Relaxed structures from a DFT study of interstitial Mg at the threading screw (c-type) dislocation in GaN (P63mc)

They can include metastable forms and reference structures, such as a clean host or a free molecule. Learned potentials proposed many of the starting structures, and made any amorphous part.

The defect in the dipole's cell (Ga336MgN336, charge +2), relaxed in r2SCAN:
673
Lattice="17.5781 -19.2567 2.5678 20.6375 19.2567 -2.5087 0 0 10.3674" pbc="T T T"
N 16.965 10.534 -1.357
N 15.373 13.305 -1.422
N 20.139 10.55 -1.252
N 23.314 10.56 -1.303
N 24.894 13.328 -1.292
N 18.54 13.317 -1.205
N 21.72 13.322 -1.168
N 20.109 16.084 -0.959
N 23.289 16.091 -0.995
Ga 13.75 8.688 -0.935
Ga 26.516 8.734 -0.872
Ga 15.342 11.445 -0.824
Ga 15.343 5.943 -0.671
Ga 24.916 5.987 -0.661
Ga 16.939 8.696 -0.698
Ga 23.325 8.727 -0.663
Ga 24.922 11.478 -0.729
Ga 20.133 8.713 -0.605
Ga 18.533 11.453 -0.633
Ga 21.729 11.466 -0.602
Ga 16.923 14.203 -0.594
Ga 18.538 5.959 -0.517
Ga 21.728 5.976 -0.512
Ga 20.127 14.206 -0.472
Ga 23.321 14.219 -0.513
N 4.25 3.237 -0.252
Ga 16.95 3.21 -0.335
Ga 20.137 3.223 -0.282
Ga 23.318 3.241 -0.341
Ga 18.516 16.944 -0.252
Ga 21.707 16.958 -0.229
Ga 12.195 0.461 0.014
Ga 15.379 0.466 -0.015
Ga 18.559 0.469 -0.002
Ga 21.723 0.479 0.008
Ga 24.86 0.504 -0.017
N 7.496 3.225 0.052
N 32.869 3.302 0.08
N 9.261 0.386 0.23
Ga 2.643 2.284 0.233
Ga 5.833 2.283 0.349
Ga 23.361 -2.274 0.371
Ga 34.48 2.261 0.431
Ga 13.821 -2.28 0.479
N 9.054 5.943 0.491
N 31.237 5.974 0.541
Ga 26.526 -2.266 0.596
N 10.621 8.696 0.678
Ga 24.961 -5.039 0.767
N 8.943 -3.143 0.775
N 10.74 3.208 0.797
N 29.576 3.229 0.75
N 29.655 8.738 0.764
N 7.428 -5.923 0.924
Ga 12.241 -5.015 0.912
Ga 10.631 -2.239 0.936
Mg 30.827 0.195 0.916
Ga 9.052 2.38 0.865
Ga 7.398 5.026 0.865
Ga 32.957 5.176 0.909
N 12.223 5.938 0.957
N 28.031 5.993 0.96
N 13.793 8.691 1.02
N 31.334 -3.138 1.1
Ga 31.36 2.914 1.074
Ga 8.987 7.769 1.137
N 26.477 8.742 1.083
N 15.389 11.438 1.129
Ga 10.65 -7.758 1.155
Ga 28.12 -5.054 1.161
N 24.895 11.499 1.226
N 5.811 -3.164 1.313
N 15.371 5.916 1.285
N 24.895 5.959 1.294
N 16.963 8.684 1.255
N 20.137 8.703 1.348
N 23.311 8.721 1.29
N 18.553 11.459 1.318
Ga 29.736 -7.807 1.422
Ga 9.061 -4.978 1.367
N 13.799 3.132 1.427
N 26.481 3.186 1.366
Ga 10.585 5.017 1.379
Ga 29.654 5.127 1.391
N 18.55 5.93 1.437
N 21.726 5.947 1.442
N 21.724 11.478 1.35
N 16.975 14.219 1.354
N 23.306 14.252 1.441
Ga 7.475 -7.763 1.509
N 34.491 -3.147 1.499
Ga 29.615 -2.328 1.52
Ga 12.164 7.777 1.52
N 20.137 14.234 1.48
Ga 31.318 -5.045 1.644
N 16.969 3.163 1.621
N 23.321 3.186 1.616
Ga 28.099 7.84 1.575
Ga 13.756 10.525 1.624
N 7.16 -0.373 1.657
N 28.085 0.352 1.7
N 20.147 3.178 1.673
Ga 26.517 10.58 1.726
N 18.553 16.994 1.697
N 21.713 17 1.724
Ga 5.875 -5.029 1.785
N 4.163 -0.393 1.802
N 32.757 -0.265 1.838
Ga 15.346 7.774 1.824
Ga 15.366 13.245 1.813
Ga 7.397 -2.252 1.885
N 1.024 -0.413 1.852
N 36.068 -0.411 1.915
N 15.408 0.393 1.941
N 24.933 0.416 1.945
Ga 28.057 2.285 1.923
Ga 13.751 5.021 1.856
Ga 26.502 5.067 1.852
Ga 24.921 7.818 1.861
Ga 16.949 10.518 1.874
Ga 23.331 10.561 1.927
Ga 24.928 13.322 1.936
N 29.334 -0.33 2.034
N 12.246 0.286 1.969
N 18.58 0.417 1.953
N 21.756 0.425 1.964
Ga 12.228 2.216 2.045
Ga 18.542 7.786 1.986
Ga 21.733 7.803 2
Ga 20.14 10.54 1.977
Ga 18.548 13.274 2.021
Ga 32.865 -2.265 2.112
Ga 16.946 5.037 2.087
Ga 23.323 5.062 2.091
Ga 21.736 13.297 2.061
Ga 4.251 -2.282 2.185
N 2.622 2.348 2.189
Ga 20.137 5.049 2.158
Ga 23.327 16.054 2.232
N 15.397 -16.032 2.34
N 18.612 -16.024 2.259
N 17.012 -2.337 2.273
N 20.202 -2.327 2.253
N 23.401 -2.328 2.33
Ga 8.804 0.341 2.304
Ga 15.377 2.285 2.308
Ga 24.906 2.312 2.29
N 5.806 2.377 2.298
Ga 20.137 16.031 2.27
N 13.833 -2.361 2.43
Ga 18.555 2.298 2.39
Ga 21.735 2.307 2.393
N 34.449 2.367 2.397
N 17.015 -13.285 2.519
N 20.218 -13.286 2.512
N 18.613 -5.069 2.48
N 21.808 -5.069 2.523
N 18.615 -10.546 2.61
N 17.018 -7.803 2.632
N 20.214 -7.809 2.612
N 15.418 -5.077 2.584
N 26.627 -2.353 2.574
Ga 2.611 0.459 2.589
Ga 5.72 0.472 2.58
N 23.428 -13.295 2.685
N 13.847 -13.234 2.681
N 21.818 -10.551 2.679
N 15.425 -10.528 2.698
N 23.412 -7.81 2.743
N 25.002 -5.065 2.721
Ga 13.841 -0.459 2.747
Ga 16.997 -0.453 2.693
Ga 26.484 -0.454 2.748
Ga 20.165 -0.448 2.696
Ga 23.332 -0.441 2.722
Ga 34.548 0.458 2.691
Ga 37.68 0.452 2.673
Ga 17.034 -16.979 2.814
N 13.815 -7.809 2.806
N 8.966 2.267 2.821
N 7.424 5.055 2.818
N 25.017 -10.561 2.904
N 12.207 -10.527 2.939
N 12.23 -5.088 2.864
N 10.675 -2.422 2.895
N 31.296 2.56 2.905
N 32.883 5.161 2.861
N 26.6 -7.812 3.018
Ga 18.608 -3.2 2.972
Ga 21.788 -3.198 3.004
Ga 4.211 3.21 2.975
Ga 18.623 -14.22 3.069
Ga 21.801 -14.224 3.146
N 10.609 -7.765 3.112
N 28.196 -5.07 3.119
Ga 15.44 -3.206 3.064
Ga 10.716 -0.534 3.102
N 9.032 7.759 3.094
Ga 15.45 -14.215 3.156
Ga 17.031 -11.459 3.25
Ga 20.209 -11.466 3.241
Ga 17.029 -5.951 3.204
Ga 20.204 -5.954 3.176
Ga 24.977 -3.19 3.17
Ga 31.828 0.801 3.163
Ga 18.618 -8.707 3.258
Ga 21.796 -8.713 3.316
Ga 23.38 -5.956 3.298
N 9.008 -4.988 3.327
Ga 7.382 3.176 3.265
N 10.629 4.965 3.34
N 29.636 5.079 3.339
Ga 23.387 -11.475 3.395
Ga 13.86 -11.408 3.416
Ga 15.443 -8.693 3.352
N 29.785 -7.805 3.378
Ga 13.853 -5.962 3.389
Ga 12.3 -3.235 3.364
Ga 33.022 3.355 3.388
Ga 24.971 -8.725 3.524
N 7.431 -7.75 3.466
N 29.919 -2.466 3.462
N 12.206 7.745 3.478
N 28.067 7.815 3.531
Ga 12.243 -8.681 3.588
Ga 26.546 -5.97 3.585
N 31.414 -5.082 3.593
N 13.792 10.518 3.579
Ga 10.654 -11.424 3.723
Ga 10.655 -5.921 3.733
N 5.842 -4.979 3.743
Ga 28.168 -3.25 3.695
Ga 8.982 5.917 3.716
N 26.487 10.572 3.681
Ga 28.149 -8.726 3.849
N 7.426 -2.171 3.844
N 13.798 4.98 3.813
N 26.468 5.047 3.805
Ga 31.294 5.999 3.771
N 15.379 7.757 3.779
N 24.898 7.804 3.815
N 16.969 10.526 3.826
N 15.382 13.287 3.764
Ga 9.062 -8.675 3.919
N 27.982 2.276 3.852
N 18.556 7.773 3.939
Ga 10.573 8.685 3.906
N 20.145 10.542 3.93
N 23.315 10.56 3.88
N 24.895 13.33 3.891
Ga 29.747 -5.982 4.003
Ga 9.079 -3.159 3.979
Ga 29.728 -0.649 4.002
N 12.242 2.173 3.989
Ga 10.566 3.133 3.991
Ga 29.582 3.295 4.017
N 16.968 5.007 4.041
N 23.308 5.036 4.043
N 21.729 7.789 3.952
Ga 29.699 8.747 3.994
N 18.558 13.294 3.973
N 21.725 13.318 4.015
N 32.995 -2.251 4.057
N 4.253 -2.234 4.14
N 20.141 5.023 4.111
Ga 7.477 -5.921 4.151
N 24.876 2.279 4.241
Ga 12.155 5.923 4.185
Ga 28.086 6.011 4.211
Ga 13.75 8.685 4.249
N 20.123 16.075 4.226
N 23.294 16.091 4.188
N 15.383 2.244 4.262
N 18.558 2.262 4.343
N 21.727 2.272 4.346
Ga 26.511 8.745 4.315
Ga 31.392 -3.311 4.354
Ga 15.346 11.433 4.361
Ga 5.898 -3.174 4.538
N 2.647 0.5 4.54
N 5.848 0.533 4.512
Ga 15.343 5.941 4.513
Ga 24.91 5.993 4.525
Ga 16.941 8.691 4.486
Ga 23.324 8.728 4.521
Ga 18.541 11.44 4.549
Ga 24.921 11.481 4.456
N 16.973 -0.491 4.647
N 20.153 -0.485 4.649
N 34.506 0.487 4.644
N 37.682 0.493 4.624
Ga 26.484 3.259 4.601
Ga 20.135 8.708 4.579
Ga 21.731 11.464 4.581
Ga 16.948 14.17 4.581
Ga 34.538 -3.252 4.707
N 13.773 -0.509 4.703
N 23.307 -0.484 4.674
N 26.397 -0.487 4.701
Ga 13.742 3.195 4.651
Ga 18.538 5.957 4.667
Ga 21.727 5.975 4.673
Ga 20.133 14.198 4.711
Ga 23.323 14.219 4.67
N 17.013 -16.918 4.771
Ga 16.949 3.209 4.849
Ga 23.313 3.241 4.846
N 18.595 -3.226 4.926
Ga 7.508 -0.403 4.896
N 31.342 0.412 4.876
Ga 28.008 0.492 4.921
N 4.251 3.237 4.931
Ga 20.137 3.222 4.902
Ga 18.529 16.933 4.926
N 18.61 -14.176 5.023
N 15.389 -3.229 5.02
N 21.796 -3.229 4.96
Ga 4.265 -0.452 5.037
Ga 21.714 16.957 4.953
N 15.415 -14.17 5.111
N 21.803 -14.171 5.098
N 20.207 -5.966 5.129
N 25.001 -3.233 5.13
Ga 32.978 -0.585 5.149
Ga 1.072 -0.468 5.082
Ga 36.117 -0.488 5.143
N 10.462 -0.406 5.082
N 17.011 -11.436 5.203
N 20.21 -11.441 5.193
N 18.61 -8.701 5.21
N 17.005 -5.96 5.157
Ga 12.195 0.462 5.197
Ga 15.38 0.466 5.169
Ga 18.56 0.469 5.182
Ga 21.726 0.479 5.193
Ga 24.865 0.506 5.172
N 7.496 3.224 5.235
N 23.41 -11.456 5.348
N 15.41 -8.686 5.305
N 21.811 -8.71 5.269
N 13.794 -5.954 5.344
N 23.41 -5.974 5.253
N 12.163 -3.202 5.327
N 32.869 3.264 5.305
N 13.821 -11.403 5.369
N 9.262 0.387 5.413
Ga 2.644 2.284 5.418
Ga 18.622 -16.048 5.488
N 12.201 -8.685 5.543
N 25.01 -8.731 5.479
N 26.606 -5.979 5.541
Ga 17.002 -2.282 5.502
Ga 20.186 -2.28 5.481
Ga 5.833 2.282 5.533
Ga 15.462 -16.042 5.564
N 28.224 -3.208 5.637
Ga 23.366 -2.274 5.554
Ga 34.506 2.264 5.63
Ga 17.037 -13.288 5.75
Ga 20.207 -13.295 5.743
N 10.612 -11.436 5.677
N 10.589 -5.926 5.692
Ga 18.61 -5.031 5.711
Ga 13.822 -2.279 5.662
N 9.053 5.94 5.674
N 31.245 5.977 5.723
Ga 18.619 -10.537 5.841
N 28.197 -8.738 5.806
Ga 20.206 -7.787 5.843
Ga 15.426 -5.029 5.815
Ga 21.79 -5.035 5.753
Ga 26.537 -2.269 5.779
Ga 23.382 -13.308 5.912
Ga 13.888 -13.232 5.933
Ga 15.449 -10.514 5.934
Ga 21.797 -10.547 5.909
N 9.02 -8.686 5.875
Ga 17.027 -7.776 5.865
N 29.6 3.235 5.936
N 10.619 8.688 5.862
N 29.66 8.737 5.95
Ga 13.838 -7.772 6.037
Ga 23.386 -7.798 5.973
N 29.791 -5.968 5.959
Ga 24.965 -5.039 5.95
N 8.944 -3.141 5.959
Ga 9.053 2.38 6.048
Ga 31.293 2.363 5.97
N 10.74 3.207 5.981
Ga 7.397 5.024 6.048
Ga 24.978 -10.567 6.132
N 7.428 -5.919 6.107
Ga 12.242 -5.012 6.096
Ga 10.632 -2.238 6.119
Ga 32.907 5.083 6.116
N 12.223 5.935 6.141
Ga 12.248 -10.512 6.169
Ga 26.559 -7.809 6.245
N 28.071 5.972 6.163
N 13.793 8.684 6.204
Ga 10.65 -7.752 6.34
Ga 28.132 -5.051 6.342
N 31.388 -3.185 6.282
Ga 8.985 7.765 6.32
N 26.486 8.734 6.269
N 15.391 11.424 6.314
N 16.965 8.677 6.44
N 24.899 11.496 6.41
N 5.812 -3.163 6.497
N 15.372 5.912 6.469
N 24.907 5.951 6.479
N 20.142 8.696 6.532
N 23.316 8.717 6.475
N 18.561 11.441 6.502
N 21.728 11.474 6.534
N 16.995 14.171 6.535
Ga 29.737 -7.812 6.605
Ga 9.061 -4.975 6.55
Ga 29.695 -2.29 6.638
N 13.799 3.131 6.611
N 26.503 3.167 6.556
Ga 10.584 5.016 6.563
Ga 29.714 5.061 6.58
N 18.552 5.927 6.621
N 21.732 5.942 6.627
N 23.309 14.25 6.624
Ga 7.474 -7.757 6.693
N 34.546 -3.207 6.659
Ga 12.163 7.774 6.704
N 20.141 14.226 6.665
Ga 31.323 -5.066 6.834
N 7.162 -0.372 6.841
N 16.971 3.161 6.805
N 23.332 3.18 6.802
Ga 28.112 7.823 6.76
Ga 13.755 10.517 6.808
N 28.216 0.356 6.877
N 20.152 3.176 6.858
Ga 26.521 10.574 6.91
N 18.549 16.976 6.884
N 21.715 16.998 6.908
Ga 5.875 -5.027 6.969
N 1.033 -0.415 7.035
N 4.167 -0.393 6.986
Ga 13.751 5.02 7.04
Ga 26.522 5.056 7.028
Ga 15.347 7.771 7.008
Ga 24.928 7.812 7.044
Ga 15.368 13.232 6.992
Ga 7.398 -2.251 7.069
N 32.964 -0.454 7.061
N 36.094 -0.424 7.099
N 15.409 0.392 7.125
N 18.583 0.416 7.137
N 21.764 0.423 7.149
N 24.955 0.41 7.131
Ga 28.12 2.287 7.078
Ga 16.952 10.511 7.057
Ga 23.335 10.557 7.111
Ga 24.93 13.319 7.12
N 29.492 -0.341 7.185
N 12.247 0.285 7.153
Ga 12.229 2.215 7.229
Ga 18.544 7.782 7.17
Ga 21.738 7.798 7.184
Ga 20.146 10.531 7.163
Ga 18.56 13.251 7.208
Ga 21.74 13.293 7.245
Ga 32.926 -2.387 7.296
Ga 16.948 5.035 7.271
Ga 20.141 5.047 7.342
Ga 23.332 5.057 7.275
N 18.617 -16.022 7.442
Ga 4.253 -2.281 7.368
N 20.201 -2.328 7.437
N 2.623 2.348 7.373
Ga 23.328 16.052 7.416
N 15.411 -16.023 7.519
N 17.012 -2.337 7.456
N 23.398 -2.33 7.512
Ga 8.805 0.342 7.488
Ga 15.378 2.284 7.492
Ga 24.925 2.308 7.476
N 5.807 2.377 7.482
Ga 20.142 16.025 7.452
N 13.833 -2.362 7.614
Ga 18.557 2.297 7.574
Ga 21.741 2.305 7.577
N 34.462 2.33 7.585
N 17.011 -13.284 7.703
N 20.216 -13.286 7.696
N 18.611 -5.07 7.664
N 21.805 -5.069 7.706
Ga 31.352 0.418 7.702
N 18.613 -10.547 7.794
N 17.015 -7.806 7.817
N 20.212 -7.809 7.796
N 15.417 -5.078 7.768
N 26.618 -2.37 7.752
Ga 2.614 0.459 7.772
Ga 5.722 0.473 7.764
N 13.816 -13.264 7.883
N 23.426 -13.298 7.868
N 21.816 -10.553 7.862
N 15.416 -10.537 7.885
N 23.408 -7.814 7.927
N 24.995 -5.071 7.905
Ga 13.842 -0.459 7.931
Ga 16.998 -0.454 7.877
Ga 26.52 -0.462 7.909
Ga 20.169 -0.449 7.879
Ga 23.343 -0.444 7.906
Ga 34.536 0.429 7.864
Ga 37.683 0.446 7.853
N 31.269 2.331 7.937
Ga 17.04 -16.975 8.002
N 13.815 -7.809 7.99
N 12.23 -5.088 8.047
N 8.967 2.267 8.005
N 7.424 5.055 8.002
N 25.013 -10.569 8.087
N 12.207 -10.527 8.123
N 10.676 -2.422 8.079
N 32.863 5.07 8.063
N 26.589 -7.833 8.199
Ga 15.439 -3.206 8.248
Ga 18.608 -3.201 8.156
Ga 21.785 -3.199 8.188
Ga 4.211 3.21 8.159
Ga 15.443 -14.214 8.343
Ga 18.621 -14.219 8.253
Ga 21.799 -14.225 8.329
N 10.61 -7.766 8.297
N 28.168 -5.133 8.294
Ga 10.716 -0.535 8.286
N 9.031 7.759 8.278
Ga 17.028 -11.46 8.435
Ga 20.207 -11.467 8.425
Ga 18.616 -8.709 8.442
Ga 17.027 -5.953 8.388
Ga 20.201 -5.955 8.36
Ga 24.966 -3.193 8.354
Ga 7.382 3.176 8.449
Ga 15.438 -8.7 8.537
Ga 21.793 -8.715 8.5
Ga 23.373 -5.959 8.481
N 9.008 -4.989 8.511
Ga 12.3 -3.235 8.548
Ga 32.89 3.185 8.462
N 10.629 4.966 8.524
N 29.658 5.002 8.539
Ga 23.383 -11.479 8.579
Ga 13.846 -11.433 8.602
N 7.433 -7.752 8.65
N 29.782 -7.823 8.561
Ga 13.853 -5.963 8.573
N 29.847 -2.617 8.563
Ga 24.963 -8.736 8.708
N 12.206 7.746 8.662
N 28.075 7.792 8.715
Ga 12.243 -8.684 8.773
Ga 26.524 -5.999 8.769
N 31.407 -5.119 8.783
Ga 28.116 -3.32 8.844
N 13.791 10.523 8.764
Ga 10.657 -11.438 8.906
Ga 10.655 -5.922 8.917
N 5.843 -4.98 8.927
Ga 8.982 5.917 8.899
Ga 31.298 5.957 8.939
N 26.489 10.564 8.865
Ga 28.144 -8.736 9.033
N 7.427 -2.171 9.028
N 28 2.25 9.039
N 13.798 4.981 8.997
N 26.47 5.034 8.982
N 15.379 7.759 8.963
N 24.9 7.799 8.998
Ga 9.064 -8.679 9.104
Ga 29.603 -0.842 9.117
Ga 29.69 3.16 9.131
N 18.554 7.776 9.123
N 21.727 7.791 9.136
Ga 10.573 8.686 9.09
Ga 29.735 -6.002 9.185
Ga 9.079 -3.159 9.163
N 33.027 -2.432 9.227
N 12.242 2.173 9.173
Ga 10.567 3.133 9.174
N 16.968 5.008 9.225
N 23.309 5.035 9.227
Ga 29.701 8.732 9.175
Ga 7.478 -5.923 9.335
N 4.254 -2.234 9.324
N 20.141 5.024 9.294
N 15.383 2.244 9.446
N 24.883 2.278 9.426
Ga 12.155 5.924 9.369
Ga 28.103 5.973 9.369
Ga 31.346 -3.34 9.528
N 31.349 -0.047 9.512
N 18.558 2.263 9.527
N 21.729 2.272 9.53
Ga 5.898 -3.174 9.722
N 2.646 0.499 9.725
N 5.848 0.534 9.696
N 16.972 -0.492 9.831
N 20.151 -0.485 9.832
N 34.511 0.466 9.837
N 37.679 0.487 9.808
Ga 13.742 3.195 9.834
Ga 26.503 3.251 9.775
Ga 34.567 -3.319 9.91
N 13.773 -0.51 9.887
N 23.302 -0.486 9.857
N 26.381 -0.5 9.861
N 17.013 -16.921 9.958
Ga 33.014 -0.668 10.021
N 18.593 -3.228 10.11
N 21.793 -3.23 10.144
Ga 7.508 -0.404 10.08
Ga 27.978 0.489 10.08
N 18.609 -14.177 10.207
N 15.388 -3.231 10.204
Ga 4.264 -0.452 10.22
N 15.415 -14.184 10.296
N 21.803 -14.171 10.282
N 17.002 -5.964 10.341
N 20.205 -5.968 10.313
N 24.993 -3.235 10.314
Ga 1.072 -0.47 10.264
Ga 36.12 -0.502 10.323
N 10.461 -0.407 10.266
N 17.009 -11.441 10.388
N 20.208 -11.441 10.377
N 18.608 -8.704 10.394
N 23.407 -5.976 10.437
N 23.408 -11.457 10.532
N 15.406 -8.697 10.489
N 21.81 -8.711 10.453
N 13.793 -5.959 10.529
N 12.162 -3.204 10.511
N 13.81 -11.433 10.553
Ga 15.445 -16.057 10.748
Ga 18.619 -16.05 10.671
N 12.199 -8.697 10.729
N 25.007 -8.733 10.664
N 26.597 -5.986 10.727
Ga 17.001 -2.282 10.686
Ga 20.184 -2.281 10.665
N 28.195 -3.224 10.812
Ga 17.031 -13.294 10.932
Ga 20.205 -13.295 10.926
N 10.613 -11.464 10.864
N 10.588 -5.931 10.876
Ga 18.608 -5.032 10.894
Ga 21.788 -5.036 10.937
Ga 18.616 -10.539 11.025
N 28.196 -8.737 10.99
Ga 17.023 -7.782 11.048
Ga 20.204 -7.789 11.026
Ga 15.424 -5.032 10.999
Ga 13.86 -13.281 11.092
Ga 23.382 -13.308 11.096
Ga 15.438 -10.529 11.113
Ga 21.796 -10.548 11.092
N 9.021 -8.697 11.059
N 29.784 -5.962 11.145
Ga 13.836 -7.779 11.22
Ga 23.384 -7.799 11.157
Ga 24.977 -10.568 11.317
Ga 12.245 -10.529 11.348
Ga 26.556 -7.812 11.431
